Relaxed surfaces of MoNb2O6 (P42/mnm)

Miller indices refer to the conventional cell with roughly a = 4.8 Å, c = 8.8 Å. A slab's termination, or an adsorbate's site, needn't be the most stable one. Unless it was free, the lattice is the bulk crystal's, which may come from another functional.

A (110) slab (8 Mo, 16 Nb and 48 O atoms, net moment 4 μB), relaxed in r2SCAN+rVV10:
72
Lattice="6.9365 0 0 0 8.6943 0 0 0 28.1539" pbc="T T F"
O 0 2.91 7.448
O 0 5.784 7.448
O 0 0 7.466
Nb 0 1.51 8.626
Nb 0 7.185 8.626
O 2.059 1.503 8.685
O 4.877 1.503 8.685
O 2.059 7.192 8.685
O 4.877 7.192 8.685
Mo 0 4.347 8.849
O 2.18 4.347 8.793
O 4.757 4.347 8.793
Mo 3.468 0 8.974
Nb 3.468 2.809 9.164
Nb 3.468 5.886 9.164
O 0 0 10.097
O 0 2.794 10.238
O 0 5.9 10.238
O 3.468 0 10.888
O 3.468 2.897 10.99
O 3.468 5.797 10.99
Mo 0 0 12.134
O 1.498 1.485 12.259
O 5.439 1.485 12.259
Nb 0 2.79 12.261
O 1.333 4.347 12.316
O 5.604 4.347 12.316
Nb 0 5.904 12.261
O 1.498 7.21 12.259
O 5.439 7.21 12.259
Nb 3.468 1.3 12.472
Mo 3.468 4.347 12.511
Nb 3.468 7.394 12.472
O 3.468 2.829 13.883
O 3.468 5.866 13.883
O 3.468 0 13.992
O 0 0 14.162
O 0 2.829 14.27
O 0 5.866 14.27
Mo 0 4.347 15.643
Nb 0 1.3 15.681
Nb 0 7.394 15.681
O 2.135 4.347 15.838
O 4.801 4.347 15.838
O 1.971 1.485 15.895
O 4.966 1.485 15.895
Nb 3.468 2.79 15.893
Nb 3.468 5.904 15.893
O 1.971 7.21 15.895
O 4.966 7.21 15.895
Mo 3.468 0 16.02
O 0 2.897 17.164
O 0 5.797 17.164
O 0 0 17.265
O 3.468 2.794 17.915
O 3.468 5.9 17.915
O 3.468 0 18.057
Nb 0 2.809 18.99
Nb 0 5.886 18.99
Mo 0 0 19.18
Mo 3.468 4.347 19.305
O 1.288 4.347 19.361
O 5.648 4.347 19.361
O 1.409 1.503 19.469
Nb 3.468 1.51 19.528
O 5.528 1.503 19.469
O 1.409 7.192 19.469
Nb 3.468 7.185 19.528
O 5.528 7.192 19.469
O 3.468 0 20.688
O 3.468 2.91 20.706
O 3.468 5.784 20.706

A (110) slab (12 Mo, 24 Nb and 72 O atoms, net moment 4 μB), relaxed in r2SCAN+rVV10 with the first 36 atoms held:
108
Lattice="6.9365 0 0 0 8.6943 0 0 0 35.0904" pbc="T T F"
O 0 2.884 14.327
O 0 5.81 14.327
O 0 0 14.46
Mo 3.468 0 15.811
Nb 0 1.545 15.811
O 1.984 1.463 15.811
O 4.953 1.463 15.811
Nb 3.468 2.802 15.811
Mo 0 4.347 15.811
O 2.118 4.347 15.811
O 4.819 4.347 15.811
Nb 3.468 5.892 15.811
Nb 0 7.149 15.811
O 1.984 7.231 15.811
O 4.953 7.231 15.811
O 0 0 17.162
O 0 2.884 17.296
O 0 5.81 17.296
O 3.468 2.884 17.795
O 3.468 5.81 17.795
O 3.468 0 17.929
Mo 0 0 19.279
O 1.485 1.463 19.279
Nb 3.468 1.545 19.279
O 5.452 1.463 19.279
Nb 0 2.802 19.279
O 1.351 4.347 19.279
Mo 3.468 4.347 19.279
O 5.586 4.347 19.279
Nb 0 5.892 19.279
Nb 3.468 7.149 19.279
O 1.485 7.231 19.279
O 5.452 7.231 19.279
O 3.468 0 20.63
O 3.468 2.884 20.764
O 3.468 5.81 20.764
O 0 0 7.543
O 0 2.895 7.498
O 0 5.799 7.498
Nb 0 1.508 8.699
O 2.054 1.505 8.674
O 4.882 1.505 8.674
Nb 0 7.186 8.699
O 2.054 7.19 8.674
O 4.882 7.19 8.674
O 2.178 4.347 8.77
O 4.759 4.347 8.77
Mo 3.468 0 8.903
Mo 0 4.347 8.876
Nb 3.468 2.809 9.12
Nb 3.468 5.885 9.12
O 0 0 10.205
O 0 2.8 10.284
O 0 5.894 10.284
O 3.468 0 10.819
O 3.468 2.896 10.945
O 3.468 5.798 10.945
Mo 0 0 12.286
O 1.489 1.491 12.316
O 5.447 1.491 12.316
Nb 0 2.799 12.31
O 1.337 4.347 12.321
O 5.599 4.347 12.321
Nb 0 5.895 12.31
O 1.489 7.203 12.316
O 5.447 7.203 12.316
Nb 3.468 1.303 12.388
Nb 3.468 7.391 12.388
Mo 3.468 4.347 12.463
O 3.468 2.839 13.813
O 3.468 5.855 13.813
O 3.468 0 13.879
O 0 0 21.211
O 0 2.839 21.277
O 0 5.855 21.277
Mo 0 4.347 22.627
Nb 0 1.303 22.702
Nb 0 7.391 22.702
Mo 3.468 0 22.804
O 1.979 1.491 22.774
O 4.957 1.491 22.774
Nb 3.468 2.799 22.781
O 2.131 4.347 22.769
O 4.805 4.347 22.769
Nb 3.468 5.895 22.781
O 1.979 7.203 22.774
O 4.957 7.203 22.774
O 0 2.896 24.145
O 0 5.798 24.145
O 0 0 24.271
O 3.468 2.8 24.806
O 3.468 5.894 24.806
O 3.468 0 24.885
Nb 0 2.809 25.971
Nb 0 5.885 25.971
Mo 0 0 26.187
Mo 3.468 4.347 26.214
O 1.29 4.347 26.32
O 5.646 4.347 26.32
O 1.414 1.505 26.416
Nb 3.468 1.508 26.392
O 5.523 1.505 26.416
O 1.414 7.19 26.416
Nb 3.468 7.186 26.392
O 5.523 7.19 26.416
O 3.468 0 27.548
O 3.468 2.895 27.592
O 3.468 5.799 27.592
